Relaxed surfaces of Cu2BeGeS4 (I-42m)

Miller indices refer to the conventional cell with roughly a = 5.1 Å, c = 10.7 Å. A slab's termination, or an adsorbate's site, needn't be the most stable one. Unless it was free, the lattice is the bulk crystal's, which may come from another functional.

A (112) slab (4 Be, 8 Cu, 4 Ge and 16 S atoms), relaxed in r2SCAN with the first 16 atoms held:
32
Lattice="6.4257 0 0 0 7.1729 0 0 0 23.9028" pbc="T T F"
S 2.102 3.586 10.046
S 2.02 0 10.167
S 5.366 1.72 10.168
S 5.366 5.453 10.168
Be 0 0 10.881
Cu 3.213 1.793 10.881
Ge 0 3.586 10.881
Cu 3.213 5.38 10.881
S 0.1 0 13.022
S 3.364 1.866 13.144
S 0.019 3.586 13.143
S 3.364 5.307 13.144
Ge 4.424 0 13.857
Cu 1.211 1.793 13.857
Be 4.424 3.586 13.857
Cu 1.211 5.38 13.857
S 4.116 0 7.104
S 0.991 1.844 7.103
S 0.991 5.329 7.103
S 3.979 3.586 7.178
Ge 2.01 0 7.846
Cu 5.199 1.853 7.792
Be 2.028 3.586 7.835
Cu 5.199 5.32 7.792
S 4.504 3.586 15.936
S 4.453 0 16.138
S 1.451 1.76 16.225
S 1.451 5.413 16.225
Be 2.396 0 16.303
Cu 5.72 1.809 16.279
Cu 5.72 5.364 16.279
Ge 2.597 3.586 17.322

A (001) slab (3 Be, 6 Cu, 3 Ge and 12 S atoms), relaxed in r2SCAN:
24
Lattice="5.072 0 0 0 5.072 0 0 0 30.1349" pbc="T T F"
Cu 0 2.536 7.967
S 3.594 1.144 8.42
S 1.478 3.928 8.42
Ge 0 0 9.726
Be 2.536 2.536 9.717
S 1.306 1.334 11.017
S 3.766 3.738 11.017
Cu 2.536 0 12.382
Cu 0 2.536 12.42
S 3.851 1.212 13.79
S 1.221 3.86 13.79
Be 0 0 15.067
Ge 2.536 2.536 15.067
S 1.221 1.212 16.345
S 3.851 3.86 16.345
Cu 0 2.536 17.715
Cu 2.536 0 17.753
S 3.766 1.334 19.118
S 1.306 3.738 19.118
Ge 0 0 20.409
Be 2.536 2.536 20.418
S 1.478 1.144 21.715
S 3.594 3.928 21.715
Cu 0 2.536 22.168

A (111) slab (7 Be, 14 Cu, 7 Ge and 28 S atoms), relaxed in r2SCAN with the first 21 atoms held:
56
Lattice="7.1729 0 0 -3.5865 11.2503 0 0 0 25.6994" pbc="T T F"
S 0 1.759 10.607
Cu 1.793 3.098 10.981
Cu 5.38 3.098 10.981
S -1.866 10.039 11.423
S 1.866 10.039 11.423
Be 0 0 11.831
Ge 3.586 0 11.831
S 0 6.859 12.169
S 3.586 6.813 12.307
Cu -1.793 8.152 12.681
Cu 1.793 8.152 12.681
S 1.866 3.843 13.123
S 5.307 3.843 13.123
Ge 0 5.053 13.53
Be 3.586 5.053 13.53
S 0 0.663 13.869
S 3.586 0.616 14.007
Cu 1.793 1.955 14.38
Cu 5.38 1.955 14.38
S -1.72 8.896 14.823
S 1.72 8.896 14.823
S 3.586 2.629 6.975
S 0 2.988 7.242
S -1.759 11.143 7.917
S 1.759 11.143 7.917
Cu 2.024 3.731 7.964
Cu 5.148 3.731 7.964
Be 3.586 1.059 8.314
Ge 0 1.078 8.392
S 3.586 8.038 8.754
S 0 7.904 8.872
Cu -1.732 9.237 9.197
Cu 1.732 9.237 9.197
S 1.735 5.046 9.723
S 5.438 5.046 9.723
Be 0 6.294 10.076
Ge 3.586 6.307 10.104
S 3.586 1.783 10.456
Be 0 10.113 15.22
Ge 3.586 10.094 15.176
S 3.586 5.742 15.494
S 0 5.701 15.714
Cu -1.84 7.02 16.19
Cu 1.84 7.02 16.19
Be 0 3.759 16.429
S 1.752 2.79 16.596
S 5.421 2.79 16.596
Cu 1.797 0.696 17.209
Cu 5.376 0.696 17.209
S 0 10.687 17.208
Ge 3.586 4.263 17.33
S 3.586 10.642 17.386
Be 3.586 8.614 18.123
S -1.835 7.653 18.366
S 1.835 7.653 18.366
Ge 0 9.032 19.003

A (110) slab (3 Be, 6 Cu, 3 Ge and 12 S atoms), relaxed in r2SCAN with the first 8 atoms held:
24
Lattice="6.4257 0 0 -2.4221 5.9517 0 0 0 23.179" pbc="T T F"
Ge 0 0 10.656
S -0.019 2.261 10.656
Be 2.002 2.976 10.656
S 1.902 5.116 10.656
Cu 3.213 0 12.45
S 3.062 2.263 12.377
Cu -1.211 2.976 12.45
S -1.362 5.239 12.523
S -0.137 2.178 6.949
Ge 2.108 2.905 6.878
S 1.934 5.257 6.949
Be 6.079 0.233 7.468
Cu 3.241 0.028 8.799
Cu 5.199 2.939 8.799
S -1.381 5.251 8.775
S 3.038 2.279 8.981
S -0.064 2.143 14.258
Ge 2.061 2.936 14.28
S 1.994 5.203 14.258
Be -2.402 5.938 14.347
Cu 2.803 0.011 15.559
Cu 5.05 3.352 15.559
S 3.156 2.199 16.039
S -1.616 5.41 16.151

A (110) slab (6 Be, 12 Cu, 6 Ge and 24 S atoms), relaxed in r2SCAN:
48
Lattice="7.1729 0 0 0 10.6633 0 0 0 24.8994" pbc="T T F"
Ge 3.586 10.589 6.928
S 1.723 1.316 6.957
S 5.45 1.316 6.957
Be 0 0.425 7.528
S 3.586 3.92 8.746
Cu 1.726 2.643 8.841
Cu 5.447 2.643 8.841
S 0 4.044 8.795
S 0 9.449 8.854
S 3.586 9.499 9.017
Cu 1.816 8.264 9.369
Cu 5.356 8.264 9.369
Be 0 5.118 10.497
Ge 3.586 5.154 10.554
S 1.711 6.453 10.554
S 5.462 6.453 10.554
Be 3.586 0.025 10.749
S 1.855 1.283 10.721
S 5.318 1.283 10.721
Ge 0 0.004 10.791
S 0 3.973 12.341
Cu 1.797 7.918 12.305
Cu 5.376 7.918 12.305
S 3.586 9.34 12.378
S 3.586 4.008 12.521
Cu 1.797 2.586 12.595
Cu 5.376 2.586 12.595
S 0 9.305 12.559
Ge 0 5.335 14.109
Be 3.586 5.356 14.15
S 1.855 6.614 14.179
S 5.318 6.614 14.179
S 1.711 1.121 14.345
S 5.462 1.121 14.345
Ge 3.586 10.485 14.346
Be 0 10.45 14.403
Cu 1.816 2.932 15.531
Cu 5.356 2.932 15.531
S 3.586 4.167 15.882
S 0 4.118 16.045
Cu 1.726 7.975 16.058
Cu 5.447 7.975 16.058
S 0 9.375 16.104
S 3.586 9.251 16.153
Be 0 5.756 17.371
S 1.723 6.647 17.943
S 5.45 6.647 17.943
Ge 3.586 5.258 17.971

A (110) slab (6 Be, 12 Cu, 6 Ge and 24 S atoms), relaxed in r2SCAN:
48
Lattice="7.1729 0 0 0 10.6633 0 0 0 24.8994" pbc="T T F"
Ge 3.586 10.494 6.83
S 1.741 1.282 6.933
S 5.432 1.282 6.933
Be 0 0.423 7.479
S 3.586 3.913 8.73
Cu 1.712 2.659 8.766
Cu 5.461 2.659 8.766
S 0 4.065 8.84
S 0 9.448 8.84
S 3.586 9.499 9.017
Cu 1.816 8.268 9.364
Cu 5.357 8.268 9.364
Be 0 5.128 10.544
Ge 3.586 5.149 10.551
S 1.716 6.457 10.565
S 5.457 6.457 10.565
Be 3.586 0.035 10.721
S 1.85 1.301 10.701
S 5.323 1.301 10.701
Ge 0 0.022 10.764
Cu 1.803 7.925 12.32
Cu 5.37 7.925 12.32
S 0 3.978 12.371
S 3.586 9.353 12.374
S 3.586 4.021 12.526
S 0 9.309 12.529
Cu 1.803 2.593 12.58
Cu 5.37 2.593 12.58
Ge 0 5.354 14.135
Be 3.586 5.367 14.178
S 1.85 6.633 14.199
S 5.323 6.633 14.199
S 1.716 1.125 14.334
S 5.457 1.125 14.334
Ge 3.586 10.481 14.349
Be 0 10.46 14.356
Cu 1.816 2.936 15.535
Cu 5.357 2.936 15.535
S 3.586 4.167 15.882
S 0 4.116 16.059
Cu 1.712 7.991 16.134
Cu 5.461 7.991 16.134
S 0 9.397 16.059
S 3.586 9.244 16.17
Be 0 5.755 17.42
S 1.741 6.614 17.967
S 5.432 6.614 17.967
Ge 3.586 5.162 18.069
